Relaxed structures: P63/mmc Co(0001) on P-3m1 MgCl2(0001)

9 cells of Co(0001) on 4 of MgCl2(0001), with [2-1-10] along [11-20]; the film is strained by −2.3% and −2.3% in the plane and +2.5% along its normal. The learned potential PET-MAD placed the film on the substrate, for up to three pairs of terminations. DFT then relaxed up to 6 Å on each side of the interface, with the rest of the substrate held and the rest of the film rigid, and the same atoms of each slab alone.

The interface (Cl32Co54Mg16), relaxed in r2SCAN+rVV10:
102
Lattice="7.2295 0 0 -3.6148 6.261 0 0 0 48" pbc="T T F"
Cl 1.804 1.04 7.275
Cl 5.419 1.04 7.275
Cl -0.004 4.17 7.275
Cl 3.611 4.17 7.275
Mg 1.801 3.126 8.653
Mg 5.416 3.126 8.653
Mg -0.007 6.256 8.653
Mg 3.608 6.256 8.653
Cl -0.005 2.082 10.017
Cl 3.61 2.082 10.017
Cl -1.812 5.213 10.017
Cl 1.802 5.213 10.017
Cl 1.807 1.044 13.111
Cl 5.422 1.044 13.111
Cl 0 4.174 13.111
Cl 3.615 4.174 13.111
Mg 0 0 14.477
Mg 3.615 0 14.477
Mg -1.807 3.13 14.477
Mg 1.807 3.13 14.477
Cl 0 2.087 15.843
Cl 3.615 2.087 15.843
Cl -1.807 5.218 15.843
Cl 1.807 5.218 15.843
Cl 1.807 1.044 18.955
Cl 5.422 1.044 18.955
Cl 0 4.174 18.955
Cl 3.615 4.174 18.955
Mg 0 0 20.321
Mg 3.615 0 20.321
Mg -1.807 3.13 20.321
Mg 1.807 3.13 20.321
Cl 0 2.087 21.688
Cl 3.615 2.087 21.688
Cl -1.807 5.218 21.688
Cl 1.807 5.218 21.688
Cl 1.813 1.048 24.674
Cl 5.428 1.045 24.669
Cl 0.008 4.172 24.673
Cl 3.618 4.173 24.673
Mg 0.005 0.001 26.034
Mg 3.621 0 26.033
Mg -1.802 3.131 26.034
Mg 1.814 3.131 26.043
Cl 0 2.086 27.399
Cl 3.626 2.084 27.397
Cl -1.802 5.218 27.393
Cl 1.813 5.225 27.395
Co -0.531 1.954 30.548
Co 1.875 1.952 30.59
Co 4.281 1.954 30.554
Co -1.74 4.043 30.575
Co 0.671 4.041 30.59
Co 3.079 4.04 30.59
Co -2.942 6.125 30.583
Co -0.536 6.126 30.586
Co 1.875 6.123 30.564
Co 1.875 0.561 32.529
Co 4.287 0.564 32.513
Co 6.693 0.564 32.51
Co 0.667 2.647 32.52
Co 3.083 2.647 32.522
Co 5.49 2.646 32.504
Co -0.536 4.735 32.526
Co 1.875 4.738 32.524
Co 4.286 4.735 32.526
Co -0.535 1.952 34.599
Co 1.876 1.953 34.602
Co 4.287 1.953 34.599
Co -1.739 4.038 34.601
Co 0.671 4.039 34.602
Co 3.081 4.039 34.602
Co -2.945 6.127 34.602
Co -0.533 6.127 34.602
Co 1.876 6.127 34.6
Co 1.874 0.562 36.591
Co 4.284 0.562 36.591
Co 6.694 0.562 36.591
Co 0.669 2.649 36.591
Co 3.079 2.649 36.591
Co 5.489 2.649 36.591
Co -0.536 4.736 36.591
Co 1.874 4.736 36.591
Co 4.284 4.736 36.591
Co -0.535 1.954 38.643
Co 1.874 1.954 38.643
Co 4.284 1.954 38.643
Co -1.741 4.04 38.643
Co 0.669 4.04 38.643
Co 3.079 4.04 38.643
Co -2.945 6.128 38.643
Co -0.535 6.128 38.643
Co 1.874 6.128 38.643
Co 1.874 0.562 40.694
Co 4.284 0.562 40.694
Co 6.694 0.562 40.694
Co 0.669 2.649 40.694
Co 3.079 2.649 40.694
Co 5.489 2.649 40.694
Co -0.536 4.736 40.694
Co 1.874 4.736 40.694
Co 4.284 4.736 40.694

The strained slab of P63/mmc Co(0001) alone (Co54), relaxed in r2SCAN+rVV10:
54
Lattice="7.2295 0 0 -3.6148 6.261 0 0 0 24" pbc="T T F"
Co -0.531 1.951 6.986
Co 1.879 1.951 6.986
Co 4.289 1.951 6.986
Co -1.736 4.038 6.986
Co 0.674 4.038 6.986
Co 3.084 4.038 6.986
Co -2.941 6.125 6.986
Co -0.531 6.125 6.986
Co 1.879 6.125 6.986
Co 1.878 0.56 8.94
Co 4.288 0.56 8.94
Co 6.698 0.56 8.94
Co 0.673 2.647 8.94
Co 3.083 2.647 8.94
Co 5.493 2.647 8.94
Co -0.531 4.734 8.94
Co 1.878 4.734 8.94
Co 4.288 4.734 8.94
Co -0.532 1.952 11.029
Co 1.878 1.952 11.029
Co 4.288 1.952 11.029
Co -1.737 4.039 11.029
Co 0.673 4.039 11.029
Co 3.083 4.039 11.029
Co -2.942 6.126 11.029
Co -0.532 6.126 11.029
Co 1.878 6.126 11.029
Co 1.876 0.562 13.026
Co 4.285 0.562 13.026
Co 6.695 0.562 13.026
Co 0.671 2.649 13.026
Co 3.081 2.649 13.026
Co 5.49 2.649 13.026
Co -0.534 4.736 13.026
Co 1.876 4.736 13.026
Co 4.285 4.736 13.026
Co -0.534 1.953 15.077
Co 1.876 1.953 15.077
Co 4.285 1.953 15.077
Co -1.739 4.04 15.077
Co 0.671 4.04 15.077
Co 3.081 4.04 15.077
Co -2.944 6.127 15.077
Co -0.534 6.127 15.077
Co 1.876 6.127 15.077
Co 1.876 0.562 17.129
Co 4.285 0.562 17.129
Co 6.695 0.562 17.129
Co 0.671 2.649 17.129
Co 3.081 2.649 17.129
Co 5.49 2.649 17.129
Co -0.534 4.736 17.129
Co 1.876 4.736 17.129
Co 4.285 4.736 17.129
